Relaxed structures from a DFT study of interstitial C at the (112)[1-10] symmetric tilt grain boundary in θ-CuAl2

They can include metastable forms and reference structures, such as a clean host or a free molecule. Learned potentials proposed many of the starting structures, and made any amorphous part.

A bicrystal and its third vector (Al92CCu46), relaxed in r2SCAN:
139
Lattice="8.4873 4.8752 -0.0098 0 9.7504 0.0027 -0.0318 0.0067 24.2244" pbc="T T T"
Cu 2.196 10.49 0.039
Al 5.275 6.203 0.231
Cu 5.391 8.646 0.217
Al 5.384 11.34 0.298
Al 1.02 3.47 0.862
Al 1.048 8.427 1.069
Cu 3.243 2.308 1.647
Cu 3.25 7.181 1.644
Cu 7.338 7.236 1.554
Cu 7.445 12.087 1.57
Al 3.941 4.647 1.844
Al 6.686 4.67 1.808
Al 3.842 9.616 1.832
Al 6.833 9.646 1.843
Al 1.09 1.111 2.415
Al 1.137 5.877 2.399
Al 5.331 7.29 3.097
Al 5.351 12.124 3.081
Al 2.423 3.539 3.823
Cu 3.24 6.007 3.814
Cu 7.462 6.036 3.755
Al 2.447 8.409 3.828
Al 8.257 8.428 3.791
Cu 3.223 10.899 3.828
Cu 7.499 10.924 3.799
Al 8.266 13.324 3.78
Al 5.368 4.731 4.463
Al 5.354 9.617 4.467
Al 1.105 1.222 5.234
Al 1.123 6.102 5.234
Al 4.01 2.394 5.878
Cu 3.24 4.829 5.895
Cu 7.495 4.829 5.86
Al 3.994 7.265 5.908
Al 6.716 7.264 5.87
Cu 3.239 9.692 5.894
Cu 7.473 9.715 5.866
Al 6.723 12.157 5.894
Al 1.102 3.592 6.546
Al 1.13 8.452 6.569
Al 5.384 4.893 7.267
Al 5.343 9.806 7.287
Al 8.262 6.128 7.944
Cu 7.459 8.52 7.944
Al 2.442 11.014 7.902
Cu 3.232 3.656 7.961
Al 2.457 6.088 8.002
Cu 3.24 8.513 8.022
Al 8.287 10.983 7.958
Cu 7.519 13.373 7.99
Al 5.35 7.238 8.623
Al 5.344 12.156 8.644
Al 1.046 3.712 9.367
Al 1.107 8.482 9.402
Al 6.661 9.87 9.822
Al 6.7 4.921 9.851
Cu 3.172 2.504 10.088
Al 3.9 4.799 10.079
Cu 3.321 7.172 10.132
Cu 7.383 7.341 10.138
Al 3.442 9.821 10.119
Cu 7.374 12.223 10.295
Al 0.988 6.023 10.825
C 1.643 9.524 11.063
Al 1.089 1.65 11.251
Al 5.15 11.53 11.394
Al 5.373 6.485 11.489
Cu 5.327 8.948 11.617
Al 0.141 8.69 11.989
Al 8.03 8.723 12.019
Cu 6.255 4.117 12.128
Cu 3.005 5.996 12.349
Al 2.884 8.443 12.329
Al 3.061 3.34 12.394
Al 7.396 11.179 13
Al 7.366 6.133 13.41
Cu 0.965 2.54 13.673
Cu 5.21 7.474 13.731
Cu 5.183 12.308 13.741
Cu 1.071 7.386 13.816
Al 1.459 4.969 13.884
Al 4.606 5.019 13.932
Al 4.496 9.947 13.86
Al 1.779 9.984 14.143
Al 7.302 8.772 14.634
Al 7.346 13.45 14.592
Al 3.087 2.508 15.204
Al 3.112 7.324 15.26
Cu 0.959 3.701 15.932
Cu 5.169 8.637 15.919
Al 5.975 11.083 15.92
Al 0.134 1.323 16.004
Cu 5.194 3.731 15.956
Al 0.166 6.182 15.964
Al 5.949 6.223 15.963
Cu 0.956 8.576 15.982
Al 3.069 4.997 16.618
Al 3.068 9.908 16.643
Al 7.305 8.537 17.392
Al 7.309 13.397 17.405
Al 1.718 2.477 18.039
Cu 0.953 4.909 18.023
Cu 5.193 4.93 18.044
Al 4.427 7.381 18.031
Cu 0.939 9.791 18.044
Cu 5.191 9.82 18.04
Al 4.426 12.25 18.035
Al 1.71 7.347 18.054
Al 7.315 6.19 18.681
Al 7.319 11.046 18.684
Al 3.07 4.843 19.447
Al 3.065 9.733 19.453
Cu 0.937 1.243 20.125
Al 0.136 3.617 20.086
Al 5.971 3.68 20.13
Cu 0.937 6.111 20.109
Cu 5.189 6.145 20.129
Al 0.148 8.498 20.112
Al 5.965 8.561 20.137
Cu 5.192 11.008 20.146
Al 3.063 2.501 20.785
Al 3.063 7.384 20.774
Al 7.311 5.948 21.471
Al 7.328 10.918 21.492
Al 1.663 4.752 22
Al 1.681 9.666 22.029
Al 4.486 4.933 22.168
Cu 1.013 7.253 22.332
Cu 5.214 7.362 22.269
Al 4.547 9.842 22.251
Cu 5.213 12.267 22.268
Cu 1.005 2.356 22.39
Al 7.368 8.485 22.923
Al 7.292 13.245 23.169
Al 3.178 3.059 23.548
Al 3.078 7.99 23.551
Al 8.19 5.856 24.008
Al 8.403 10.744 24.03
Cu 2.434 5.533 24.149
